Relaxed structures from a DFT study of these cases:
- an O vacancy with added N near the interface of amorphous Al2O3 on bixbyite In2O3(001)
- an O vacancy near the interface of amorphous Al2O3 on bixbyite In2O3(001)

They can include metastable forms and reference structures, such as a clean host or a free molecule. Learned potentials proposed many of the starting structures, and made any amorphous part.

A periodic cell (Al44In48NO137, charge -1), relaxed in r2SCAN:
230
Lattice="10.1571 0 0 0 10.1571 0 0 0 26.5713" pbc="T T T"
O 9.591 3.169 -0.001
O 6.559 3.992 0.143
O 1.959 4.524 0.193
O 3.873 9.409 0.335
In 2.651 7.712 0.918
In 0.095 4.931 1.026
In 7.884 2.655 1.146
In 7.589 7.704 1.135
In 0.207 9.787 1.07
In 2.711 2.794 1.179
In 5.295 5.382 1.175
In 5.268 0.528 1.257
O 9.31 1.201 2.105
O 1.18 6.403 2.128
O 6.303 9.06 2.128
O 4.194 4 2.227
O 3.986 6.753 2.297
O 1.713 9.121 2.408
O 3.643 1.315 2.531
O 8.756 4.118 2.479
O 6.752 6.287 2.496
O 9.061 8.618 2.463
O 6.491 1.701 2.634
O 1.372 3.604 2.641
In 7.819 0.088 3.327
In 2.643 5.216 3.3
In 0.473 7.729 3.646
In 5.497 7.72 3.645
In 9.978 2.662 3.673
In 4.901 2.653 3.756
In 2.647 0.134 3.976
In 7.776 5.204 4.038
O 3.991 8.698 4.739
O 1.339 1.691 4.825
O 6.428 3.661 4.818
O 9.089 6.79 4.794
O 6.773 9.164 4.844
O 8.733 1.255 4.864
O 3.642 4.122 4.901
O 1.721 6.334 4.872
O 6.304 6.42 5.223
O 1.236 9.096 5.202
O 4.079 1.314 5.269
O 9.197 4.017 5.253
In 0.142 0.486 6.222
In 2.672 2.693 6.226
In 7.765 2.685 6.225
In 5.206 4.887 6.236
In 0.141 5.573 6.222
In 2.66 7.764 6.211
In 7.738 7.763 6.205
In 5.215 9.948 6.197
O 6.321 1.353 7.166
O 1.256 4.041 7.205
O 4.086 6.432 7.194
O 9.166 9.111 7.165
O 8.716 6.353 7.547
O 3.624 9.202 7.533
O 1.702 1.276 7.576
O 9.104 1.723 7.639
O 6.789 4.121 7.551
O 1.321 6.811 7.639
O 6.393 8.741 7.615
O 4.011 3.658 7.668
In 7.735 0.162 8.4
In 2.669 5.242 8.442
In 0.483 2.705 8.771
In 5.56 2.705 8.777
In 4.842 7.797 8.758
In 9.935 7.784 8.762
In 2.664 0.169 9.107
In 7.751 5.253 9.097
O 6.402 6.835 9.828
O 6.779 1.292 9.926
O 3.996 1.746 9.925
O 9.102 3.68 9.865
O 1.313 8.761 9.88
O 8.71 9.214 9.924
O 1.693 4.138 9.989
O 3.611 6.395 9.965
O 1.242 1.37 10.346
O 6.347 4.077 10.3
O 9.181 6.442 10.328
O 4.066 9.161 10.313
In 5.172 0.549 11.327
In 7.777 2.729 11.279
In 0.123 4.895 11.328
In 5.236 5.626 11.291
In 2.652 7.834 11.318
In 7.713 7.808 11.287
In 0.103 10.007 11.307
In 2.658 2.692 11.359
O 4.111 4.062 12.168
O 6.275 9.16 12.203
O 9.167 1.392 12.334
O 1.206 6.453 12.372
O 6.396 1.845 12.608
O 6.793 6.382 12.595
O 9.081 8.785 12.643
O 8.736 4.137 12.655
O 4.009 6.895 12.684
O 1.661 9.22 12.658
O 3.605 1.327 12.843
O 1.338 3.66 12.766
In 7.66 0.168 13.427
In 2.712 5.29 13.413
In 4.919 2.778 13.845
In 0.366 7.776 13.851
In 5.489 7.768 13.937
In 9.964 2.744 13.953
In 7.874 5.352 14.175
In 2.532 0.094 14.296
O 3.826 4.262 14.829
O 6.928 8.995 14.843
O 8.874 7.027 14.904
O 4.154 9.104 15
O 8.674 1.251 15.107
O 1.062 1.443 15.129
O 6.734 3.62 15.07
O 5.81 1.308 15.171
O 6.036 6.136 15.207
O 2.169 6.308 15.263
O 9.389 4.225 15.371
O 1.176 8.911 15.453
Al 7.262 2.058 15.774
Al 7.974 8.195 15.971
Al 4.78 0.222 16.054
Al 10.127 0.207 16.173
Al 6.022 4.76 16.248
O 3.363 1.239 16.297
Al 3.113 4.992 16.308
O 1.662 3.93 16.48
Al 1.742 7.381 16.669
Al 1.934 2.147 16.774
Al 0.112 4.82 16.766
N 9.035 9.193 16.99
O 4.661 4.101 17.157
O 0.24 6.523 17.25
O 6.888 7.601 17.27
O 7.474 4.919 17.371
O 7.354 2.143 17.539
O 5.64 10.039 17.521
O 0.662 1.161 17.587
O 3.094 6.266 17.604
O 1.48 8.587 18.011
Al 9.834 8.208 18.305
Al 8.041 3.548 18.411
O 9.81 3.994 18.389
Al 7.439 6.371 18.354
Al 5.869 8.487 18.44
O 2.462 2.83 18.549
Al 4.183 3.23 18.606
Al 6.616 0.873 18.676
O 4.22 8.245 18.975
Al 0.764 0.714 19.306
Al 3.864 6.426 19.294
O 5.943 6.481 19.255
Al 2.603 8.762 19.317
O 5.058 1.844 19.404
O 8.749 6.989 19.401
Al 1.117 3.593 19.477
O 6.864 9.427 19.55
O 6.933 3.92 19.71
O 4.228 4.58 19.724
O 9.81 9.511 19.72
O 2.471 0.292 19.798
O 7.747 1.452 20.031
O 2.248 7.251 20.132
O 0.305 2.185 20.23
Al 5.926 5.267 20.608
O 1.833 4.714 20.655
Al 8.252 9.859 20.657
Al 3.964 1.012 20.773
Al 6.51 2.551 20.899
O 4.4 6.321 21.233
Al 8.504 6.826 21.203
Al 1.565 6.317 21.437
Al 3.643 4.232 21.505
Al 9.322 2.284 21.637
O 3.12 2.427 21.552
O 5.578 1.195 21.741
O 7.275 5.714 21.7
O 5.461 3.915 21.791
O 7.859 8.4 21.793
O 3.756 9.474 21.784
O 10.005 6.175 21.931
O 9.142 0.554 22.064
O 7.794 2.981 22.084
Al 4.008 7.713 22.219
O 0.227 3.393 22.592
O 2.361 7.297 22.754
Al 1.913 2.803 22.925
O 1.482 0.93 22.954
Al 6.917 4.221 23.072
O 2.829 4.458 23.098
Al 2.936 10.138 23.189
Al 6.934 8.295 23.346
Al 10.154 0.046 23.407
Al 9.947 4.986 23.351
Al 5.727 1.169 23.484
O 5.216 7.746 23.533
O 0.111 8.534 23.936
O 6.891 10.007 24.004
O 4.103 0.897 24.128
O 8.426 4.685 24.124
O 6.173 2.711 24.172
O 6.107 5.373 24.157
O 7.95 7.366 24.422
O 0.877 5.838 24.492
Al 1.75 7.63 24.476
O 2.514 9.281 24.619
O 1.712 2.991 24.704
O 9.488 1.002 24.806
Al 4.857 6.364 24.901
Al 2.428 4.774 25.025
Al 7.495 5.781 25.24
O 3.147 6.762 25.347
Al 7.916 0.321 25.395
Al 9.451 7.75 25.385
Al 0.465 2.172 25.612
Al 5.336 3.215 25.632
O 4.221 4.593 25.579
Al 3.222 0.41 25.742
O 6.058 6.735 26.28
O 0.884 8.027 26.302
O 8.61 9.112 26.316
O 4.238 1.95 26.438
O 6.934 1.149 26.531
O 8.804 6.31 26.517
O 1.587 1.078 26.562

A periodic cell (Al44In48NO137, charge -1), relaxed in r2SCAN:
230
Lattice="10.1571 0 0 0 10.1571 0 0 0 26.5713" pbc="T T T"
O 1.601 1.071 -0.002
O 9.611 3.165 0.002
O 6.581 4.009 0.141
O 1.975 4.513 0.196
O 3.886 9.415 0.334
In 2.667 7.716 0.907
In 0.11 4.933 1.021
In 7.897 2.663 1.145
In 7.593 7.709 1.132
In 0.214 9.788 1.067
In 2.723 2.792 1.18
In 5.297 5.388 1.17
In 5.278 0.538 1.253
O 9.32 1.207 2.106
O 1.188 6.408 2.123
O 6.308 9.068 2.123
O 4.201 4.006 2.225
O 3.99 6.76 2.297
O 1.72 9.123 2.403
O 3.649 1.32 2.528
O 8.763 4.128 2.476
O 6.752 6.296 2.493
O 9.063 8.626 2.461
O 6.496 1.713 2.635
O 1.379 3.61 2.641
In 7.822 0.099 3.318
In 2.644 5.226 3.292
In 0.476 7.736 3.634
In 5.492 7.733 3.634
In 9.976 2.675 3.666
In 4.903 2.663 3.751
In 2.641 0.146 3.965
In 7.774 5.217 4.028
O 3.985 8.713 4.73
O 1.333 1.702 4.816
O 6.423 3.681 4.811
O 9.084 6.805 4.783
O 6.765 9.183 4.833
O 8.724 1.274 4.857
O 3.639 4.138 4.893
O 1.717 6.347 4.866
O 9.191 4.033 5.248
O 6.296 6.437 5.215
O 1.227 9.111 5.191
O 4.068 1.333 5.262
In 0.131 0.502 6.208
In 2.661 2.714 6.209
In 7.755 2.707 6.214
In 5.196 4.908 6.223
In 0.129 5.594 6.209
In 2.646 7.785 6.199
In 7.728 7.783 6.187
In 5.204 9.965 6.178
O 9.148 9.132 7.14
O 6.3 1.379 7.152
O 1.245 4.064 7.189
O 4.074 6.453 7.183
O 6.77 4.14 7.544
O 8.698 6.373 7.535
O 3.608 9.229 7.517
O 1.686 1.306 7.562
O 9.089 1.743 7.626
O 1.306 6.83 7.63
O 6.379 8.763 7.598
O 3.993 3.68 7.656
In 7.707 0.196 8.374
In 2.657 5.266 8.423
In 0.461 2.74 8.747
In 4.827 7.826 8.733
In 9.912 7.811 8.737
In 5.537 2.728 8.763
In 2.651 0.212 9.088
In 7.719 5.283 9.084
O 9.064 3.703 9.835
O 6.366 6.856 9.815
O 1.29 8.809 9.829
O 6.748 1.323 9.92
O 3.967 1.796 9.937
O 8.676 9.248 9.88
O 1.68 4.169 9.972
O 3.605 6.417 9.954
O 1.222 1.428 10.329
O 6.295 4.111 10.292
O 9.142 6.485 10.315
O 4.062 9.208 10.283
In 7.643 7.857 11.245
In 0.056 10.079 11.234
In 5.133 0.605 11.344
In 7.716 2.766 11.276
In 0.086 4.917 11.274
In 5.195 5.644 11.303
In 2.66 7.881 11.261
In 2.642 2.746 11.368
O 6.214 9.191 12.201
O 9.115 1.431 12.327
O 4.086 4.104 12.269
O 1.219 6.475 12.263
O 9.006 8.867 12.545
O 6.337 1.89 12.627
O 8.701 4.185 12.595
O 6.747 6.424 12.586
O 1.653 9.286 12.552
O 1.299 3.719 12.742
O 3.953 6.924 12.699
O 3.565 1.402 12.868
In 7.579 0.204 13.425
In 2.643 5.349 13.42
In 0.324 7.842 13.589
In 9.93 2.751 13.89
In 4.841 2.833 13.965
In 5.467 7.754 13.955
In 7.824 5.342 14.14
In 2.513 0.127 14.267
O 8.953 7.032 14.774
O 6.954 8.959 14.828
O 4.126 9.092 14.938
O 6.651 3.596 15.018
O 3.647 4.436 14.974
O 8.617 1.195 15.14
O 1.022 1.514 15.085
O 5.767 1.251 15.18
O 6.082 6.111 15.233
O 0.969 9.068 15.207
O 9.216 4.11 15.304
O 1.706 6.437 15.387
Al 7.194 2.053 15.789
Al 8.003 8.114 15.907
Al 4.747 0.145 16.08
Al 10.047 0.279 16.076
O 3.294 1.165 16.236
Al 6.037 4.727 16.316
Al 2.663 5.163 16.288
Al 0.688 7.633 16.402
O 1.424 3.886 16.461
Al 1.896 2.142 16.738
Al 9.98 4.642 16.779
N 9.27 8.96 16.872
O 4.968 3.695 17.164
O 9.775 6.33 17.246
O 7.054 7.516 17.25
O 7.557 4.78 17.375
O 0.64 1.11 17.55
O 7.37 1.977 17.547
O 5.593 9.854 17.538
O 3.049 5.749 17.828
O 1.353 8.332 17.961
Al 7.901 6.325 18.234
O 2.448 2.783 18.506
Al 7.976 3.388 18.464
O 9.746 3.864 18.451
Al 5.963 8.2 18.508
Al 9.768 8.394 18.543
Al 4.203 3.168 18.581
Al 6.516 0.763 18.684
O 4.238 7.939 18.873
Al 2.637 8.618 19.107
Al 0.861 0.773 19.295
O 6.399 6.48 19.298
O 5.011 1.717 19.394
Al 3.632 6.215 19.392
Al 1.142 3.606 19.452
O 8.948 7.103 19.536
O 6.91 9.345 19.528
O 2.528 0.154 19.665
O 6.931 3.833 19.757
O 4.322 4.475 19.766
O 9.807 9.68 19.754
O 7.701 1.409 20.035
O 2.219 7.273 20.169
O 0.391 2.189 20.275
O 1.887 4.746 20.609
Al 6.023 5.257 20.55
Al 3.986 0.932 20.747
Al 8.215 9.892 20.704
Al 6.545 2.517 20.954
O 4.452 6.314 21.157
Al 8.502 6.834 21.259
O 3.147 2.364 21.537
Al 3.741 4.148 21.529
Al 1.55 6.313 21.458
Al 9.386 2.281 21.673
O 5.604 1.158 21.761
O 5.523 3.897 21.835
O 7.323 5.668 21.755
O 7.852 8.414 21.834
O 3.773 9.458 21.777
O 10.013 6.161 21.984
O 9.146 0.557 22.098
O 7.849 2.956 22.114
Al 4.028 7.686 22.17
O 0.279 3.396 22.613
O 2.403 7.253 22.765
Al 1.956 2.772 22.93
O 1.496 0.909 22.952
Al 6.961 4.231 23.069
O 2.888 4.403 23.092
Al 2.956 10.118 23.184
Al 0.014 0.027 23.419
Al 9.97 4.971 23.381
Al 6.93 8.287 23.376
Al 5.736 1.158 23.503
O 5.218 7.716 23.513
O 0.13 8.51 23.934
O 6.886 9.992 24.039
O 4.105 0.893 24.13
O 6.204 2.688 24.191
O 8.456 4.668 24.163
O 6.129 5.352 24.183
O 7.958 7.354 24.439
O 0.928 5.807 24.501
Al 1.778 7.611 24.482
O 2.524 9.271 24.618
O 1.745 2.966 24.712
O 9.509 0.988 24.819
Al 4.874 6.362 24.897
Al 2.451 4.744 25.03
Al 7.51 5.762 25.265
Al 7.929 0.324 25.404
O 3.174 6.772 25.373
Al 9.461 7.75 25.392
Al 0.484 2.165 25.618
Al 5.36 3.221 25.63
O 4.234 4.591 25.585
Al 3.231 0.41 25.739
O 6.067 6.742 26.285
O 0.893 8.022 26.302
O 8.622 9.112 26.319
O 4.256 1.955 26.438
O 6.957 1.15 26.549
O 8.82 6.309 26.53

A periodic cell (Al44In48NO137, charge +1), relaxed in r2SCAN:
230
Lattice="10.1571 0 0 0 10.1571 0 0 0 26.5713" pbc="T T T"
O 9.581 3.237 -0.002
O 6.481 4.05 0.129
O 1.948 4.506 0.287
O 3.87 9.486 0.346
In 2.673 7.783 0.955
In 7.864 2.707 1.123
In 0.073 4.971 1.088
In 7.59 7.767 1.143
In 0.203 9.838 1.06
In 5.284 0.582 1.246
In 2.697 2.785 1.245
In 5.343 5.445 1.276
O 9.312 1.248 2.089
O 1.197 6.446 2.137
O 6.3 9.108 2.136
O 4.196 4.038 2.231
O 4 6.803 2.345
O 1.714 9.18 2.408
O 3.66 1.343 2.547
O 8.736 4.141 2.485
O 6.792 6.35 2.531
O 9.069 8.666 2.466
O 6.501 1.748 2.627
O 1.369 3.638 2.693
In 7.823 0.128 3.316
In 2.652 5.251 3.312
In 0.477 7.77 3.643
In 9.975 2.674 3.677
In 5.518 7.768 3.668
In 4.916 2.684 3.76
In 2.662 0.158 3.985
In 7.793 5.231 4.057
O 1.35 1.704 4.833
O 6.445 3.685 4.822
O 9.11 6.812 4.798
O 4.004 8.733 4.757
O 8.746 1.269 4.864
O 3.657 4.146 4.906
O 1.73 6.361 4.879
O 6.795 9.195 4.851
O 6.322 6.445 5.237
O 1.252 9.112 5.205
O 4.099 1.34 5.276
O 9.211 4.033 5.257
In 0.16 0.496 6.211
In 2.689 2.708 6.214
In 7.785 2.697 6.214
In 5.225 4.904 6.226
In 0.163 5.586 6.208
In 2.673 7.783 6.204
In 7.76 7.779 6.197
In 5.232 9.97 6.193
O 6.348 1.362 7.166
O 1.27 4.047 7.199
O 4.103 6.445 7.185
O 9.197 9.114 7.167
O 6.809 4.125 7.546
O 8.743 6.361 7.549
O 3.646 9.208 7.542
O 1.727 1.277 7.587
O 9.124 1.726 7.636
O 1.345 6.82 7.646
O 6.418 8.755 7.612
O 4.032 3.666 7.665
In 7.769 0.156 8.369
In 2.689 5.245 8.4
In 0.519 2.687 8.749
In 5.589 2.701 8.741
In 4.87 7.801 8.726
In 9.957 7.782 8.747
In 2.69 0.163 9.102
In 7.785 5.238 9.072
O 6.423 6.825 9.803
O 6.813 1.262 9.916
O 4.043 1.729 9.903
O 9.145 3.652 9.862
O 3.63 6.385 9.942
O 1.334 8.756 9.898
O 8.731 9.211 9.922
O 1.746 4.117 9.964
O 6.401 4.044 10.289
O 9.195 6.425 10.331
O 4.104 9.153 10.321
O 1.268 1.357 10.387
In 7.817 2.654 11.23
In 5.227 5.586 11.194
In 7.726 7.799 11.247
In 5.241 0.542 11.294
In 2.733 2.693 11.308
In 0.185 4.883 11.254
In 2.691 7.819 11.282
In 0.124 9.966 11.304
O 4.171 4.034 12.164
O 6.301 9.145 12.239
O 1.276 6.408 12.302
O 9.182 1.308 12.414
O 6.734 6.338 12.53
O 6.459 1.827 12.62
O 8.841 4.028 12.611
O 9.098 8.729 12.623
O 1.417 3.653 12.741
O 4.046 6.901 12.667
O 1.686 9.148 12.711
O 3.7 1.318 12.807
In 2.788 5.285 13.356
In 7.66 0.094 13.533
In 10.094 2.65 13.803
In 0.35 7.663 13.764
In 4.975 2.715 13.898
In 7.723 5.143 13.915
In 5.535 7.781 13.855
In 2.706 0.053 14.178
O 8.972 6.572 14.665
O 3.91 4.323 14.805
O 7.154 8.719 14.829
O 1.209 1.37 14.967
O 4.277 9.125 14.985
O 6.655 3.632 15.058
O 6.121 1.212 15.185
O 2.252 6.361 15.207
O 8.772 0.852 15.308
O 6.347 6.235 15.327
O 9.118 3.474 15.537
O 0.921 8.807 15.516
Al 7.58 2.158 15.786
Al 7.786 7.445 15.841
Al 0.161 0.237 15.913
Al 4.942 0.234 16.062
O 3.512 1.32 16.114
O 1.577 3.842 16.239
Al 6.068 4.789 16.305
Al 3.051 4.957 16.252
Al 10.096 4.476 16.63
Al 1.651 7.293 16.627
Al 2.024 2.104 16.663
O 0.147 6.272 16.904
O 4.639 4.164 17.127
N 9.15 7.225 17.205
O 0.725 1.006 17.435
O 7.484 4.937 17.433
O 6.873 7.748 17.371
O 7.343 2.111 17.567
O 2.748 6.081 17.642
O 5.485 9.987 17.652
O 1.4 8.409 18.049
O 9.766 3.902 18.314
O 2.451 2.828 18.38
Al 7.718 6.513 18.372
Al 7.971 3.532 18.46
Al 4.186 3.246 18.558
Al 5.787 8.319 18.637
Al 6.498 0.864 18.727
Al 9.961 7.983 18.768
O 4.082 7.939 18.999
Al 0.746 0.71 19.217
O 5.003 1.867 19.402
Al 1.097 3.59 19.351
Al 3.249 6.183 19.412
O 6.305 6.642 19.446
Al 2.579 8.707 19.373
O 6.762 9.453 19.64
O 9.674 9.571 19.562
O 2.438 0.271 19.712
O 4.261 4.594 19.661
O 8.961 6.865 19.721
O 6.898 3.919 19.757
O 7.715 1.471 20.07
O 0.301 2.176 20.126
O 1.85 4.912 20.224
O 1.942 7.347 20.294
Al 5.957 5.347 20.593
Al 8.168 9.844 20.708
Al 3.925 1.03 20.776
Al 6.456 2.586 20.945
O 4.217 6.291 21.208
Al 3.69 4.261 21.435
Al 8.533 6.757 21.446
Al 9.223 2.258 21.529
O 3.071 2.494 21.48
O 5.514 1.226 21.747
Al 1.624 6.167 21.687
O 5.421 3.961 21.8
O 7.254 5.662 21.83
O 3.702 9.497 21.755
O 7.854 8.384 21.855
O 9.168 0.529 22.009
O 7.734 2.941 22.131
O 10.042 6.093 22.12
Al 3.976 7.726 22.227
O 0.125 3.373 22.463
O 2.461 4.682 22.672
Al 1.801 2.858 22.8
O 1.48 0.981 22.941
O 2.38 7.363 22.878
Al 6.924 4.237 23.117
Al 2.916 0.001 23.203
Al 10.149 0.087 23.409
Al 6.911 8.307 23.398
Al 5.715 1.199 23.495
Al 9.971 4.896 23.474
O 5.195 7.741 23.52
O 0.094 8.581 23.96
O 6.878 10.035 24.006
O 4.087 0.936 24.116
O 6.147 2.739 24.177
O 8.425 4.647 24.212
O 6.109 5.382 24.216
O 7.935 7.361 24.451
O 1.597 3.194 24.579
O 0.849 5.882 24.612
Al 1.742 7.717 24.563
O 2.486 9.361 24.661
O 9.481 1.069 24.784
Al 4.82 6.365 24.92
Al 2.312 4.888 25.187
O 4.084 4.593 25.309
Al 7.481 5.777 25.3
Al 7.919 0.369 25.389
Al 9.437 7.773 25.402
O 3.125 6.825 25.473
Al 0.455 2.264 25.582
Al 5.261 3.295 25.586
Al 3.224 0.486 25.751
O 6.009 6.753 26.312
O 0.867 8.09 26.332
O 8.598 9.155 26.307
O 4.219 2.021 26.433
O 1.592 1.188 26.519
O 6.939 1.191 26.529
O 8.785 6.346 26.562

A periodic cell (Al44In48NO137, charge +2, net moment 1 μB), relaxed in r2SCAN:
230
Lattice="10.1571 0 0 0 10.1571 0 0 0 26.5713" pbc="T T T"
O 6.519 4.056 0.103
O 1.977 4.521 0.302
O 3.885 9.47 0.337
In 2.679 7.782 0.964
In 7.883 2.702 1.119
In 0.09 4.963 1.101
In 7.607 7.758 1.149
In 0.214 9.837 1.069
In 5.295 0.573 1.246
In 2.714 2.782 1.248
In 5.357 5.435 1.268
O 9.318 1.248 2.087
O 1.203 6.448 2.142
O 6.312 9.101 2.133
O 4.213 4.031 2.228
O 4.009 6.795 2.335
O 1.722 9.177 2.412
O 3.669 1.334 2.545
O 8.742 4.138 2.486
O 6.797 6.345 2.529
O 9.077 8.666 2.467
O 6.509 1.746 2.617
O 1.375 3.635 2.69
In 7.826 0.126 3.319
In 2.659 5.25 3.312
In 9.976 2.677 3.683
In 0.479 7.766 3.65
In 5.517 7.766 3.668
In 4.923 2.677 3.76
In 2.663 0.158 3.99
In 7.792 5.228 4.061
O 1.345 1.702 4.834
O 6.441 3.683 4.827
O 9.105 6.815 4.805
O 4.002 8.729 4.762
O 8.74 1.271 4.865
O 3.656 4.144 4.902
O 1.728 6.357 4.885
O 6.79 9.198 4.856
O 6.316 6.444 5.238
O 1.247 9.111 5.209
O 4.096 1.34 5.279
O 9.204 4.034 5.264
In 0.146 0.492 6.21
In 2.68 2.711 6.209
In 7.772 2.696 6.218
In 5.214 4.905 6.225
In 0.154 5.592 6.214
In 2.665 7.782 6.207
In 7.751 7.783 6.202
In 5.224 9.968 6.199
O 6.331 1.362 7.185
O 1.264 4.055 7.196
O 4.095 6.445 7.196
O 9.183 9.119 7.183
O 1.71 1.282 7.582
O 9.103 1.722 7.637
O 6.788 4.125 7.555
O 8.728 6.367 7.56
O 6.405 8.75 7.628
O 3.632 9.208 7.553
O 4.014 3.668 7.669
O 1.334 6.831 7.662
In 7.747 0.164 8.384
In 2.681 5.252 8.408
In 0.492 2.698 8.725
In 5.562 2.707 8.747
In 4.852 7.8 8.734
In 9.94 7.79 8.757
In 2.665 0.168 9.096
In 7.753 5.251 9.07
O 9.108 3.66 9.841
O 6.397 6.832 9.846
O 6.782 1.274 9.946
O 4.013 1.738 9.922
O 1.311 8.766 9.938
O 8.704 9.221 9.942
O 1.714 4.124 9.956
O 3.624 6.39 9.966
O 6.359 4.065 10.304
O 9.163 6.445 10.345
O 4.076 9.164 10.332
O 1.236 1.365 10.368
In 7.772 2.699 11.235
In 0.142 4.876 11.221
In 5.194 0.549 11.301
In 2.672 2.7 11.295
In 5.227 5.612 11.25
In 2.69 7.836 11.294
In 7.689 7.8 11.26
In 0.094 10 11.298
O 4.12 4.05 12.157
O 6.258 9.15 12.248
O 1.258 6.403 12.257
O 9.167 1.362 12.391
O 8.759 4.11 12.581
O 6.737 6.364 12.649
O 9.049 8.764 12.637
O 6.417 1.841 12.659
O 1.372 3.667 12.733
O 4.008 6.896 12.704
O 3.604 1.34 12.831
O 1.634 9.154 12.788
In 7.656 0.154 13.428
In 2.724 5.285 13.364
In 0.328 7.626 13.66
In 4.893 2.797 13.811
In 9.988 2.788 13.835
In 5.495 7.797 13.902
In 7.843 5.226 14.076
In 2.584 0.15 14.249
O 3.876 4.35 14.803
O 8.958 6.792 14.784
O 6.989 8.988 14.898
O 4.108 9.053 15.002
O 1.014 1.412 15.061
O 6.631 3.724 15.104
O 5.684 1.326 15.246
O 8.526 1.366 15.17
O 2.089 6.269 15.261
O 9.332 4.098 15.359
O 6.328 6.406 15.47
O 0.721 8.589 15.567
Al 7.096 2.151 15.797
Al 7.933 7.834 15.794
N 9.624 9.022 15.995
Al 4.756 0.12 16.116
Al 9.891 0.703 16.08
O 3.266 1.086 16.292
Al 3.068 4.921 16.274
O 1.622 3.842 16.401
Al 6.098 4.902 16.356
Al 0.044 4.701 16.749
Al 1.622 7.19 16.719
Al 1.947 2.105 16.812
O 4.687 4.144 17.13
O 7.575 4.929 17.443
O 0.133 6.409 17.409
O 7.474 7.814 17.496
O 0.539 1.183 17.578
O 7.281 2.074 17.552
O 2.848 6.083 17.643
O 5.591 9.845 17.59
O 1.549 8.513 17.95
O 9.796 3.862 18.342
Al 8.026 3.455 18.437
Al 7.842 6.396 18.442
O 2.501 2.798 18.476
Al 4.231 3.22 18.563
Al 5.944 8.262 18.606
Al 6.508 0.798 18.738
Al 0.27 7.703 19.03
O 4.188 7.925 19.006
Al 0.743 0.654 19.299
O 6.325 6.565 19.32
Al 2.708 8.761 19.272
O 5.022 1.798 19.362
Al 1.123 3.557 19.396
Al 3.326 6.164 19.395
O 9.81 9.403 19.633
O 2.487 0.286 19.7
O 6.927 3.863 19.713
O 4.327 4.577 19.664
O 9.043 6.78 19.694
O 6.798 9.408 19.664
O 7.761 1.425 20.01
O 1.791 7.393 20.126
O 0.345 2.149 20.2
O 1.893 4.933 20.204
Al 6.015 5.268 20.525
Al 8.259 9.78 20.684
Al 3.952 1.027 20.776
Al 6.526 2.541 20.93
O 4.115 6.33 21.153
Al 3.731 4.241 21.438
Al 8.586 6.729 21.445
O 3.111 2.49 21.491
Al 9.296 2.246 21.592
O 5.552 1.223 21.731
Al 1.684 6.138 21.685
O 3.723 9.504 21.739
O 5.467 3.959 21.776
O 7.283 5.645 21.752
O 7.909 8.345 21.839
O 9.193 0.508 22.012
O 7.783 2.934 22.107
O 10.093 6.073 22.101
Al 3.998 7.748 22.227
O 0.175 3.378 22.503
O 2.51 4.678 22.665
Al 1.851 2.856 22.831
O 2.375 7.396 22.818
O 1.5 0.982 22.938
Al 6.947 4.224 23.106
Al 2.935 0.003 23.195
Al 0.02 0.072 23.419
Al 6.951 8.299 23.386
Al 5.743 1.187 23.487
Al 10.002 4.9 23.487
O 5.231 7.737 23.485
O 0.112 8.566 23.958
O 6.912 10.027 23.989
O 4.112 0.93 24.103
O 6.169 2.739 24.154
O 8.443 4.649 24.187
O 6.134 5.391 24.173
O 7.963 7.348 24.441
Al 1.755 7.711 24.547
O 1.653 3.188 24.601
O 0.885 5.877 24.598
O 2.51 9.351 24.644
O 9.505 1.068 24.778
Al 4.848 6.346 24.913
Al 2.354 4.899 25.209
O 4.128 4.583 25.323
Al 7.493 5.764 25.299
Al 7.941 0.366 25.387
O 3.146 6.806 25.421
Al 9.454 7.766 25.41
Al 0.484 2.261 25.586
Al 5.294 3.269 25.589
Al 3.241 0.476 25.75
O 6.029 6.739 26.297
O 0.894 8.082 26.323
O 8.617 9.151 26.306
O 4.237 2.007 26.428
O 1.611 1.176 26.517
O 6.946 1.198 26.508
O 9.605 3.239 26.561
O 8.803 6.34 26.557
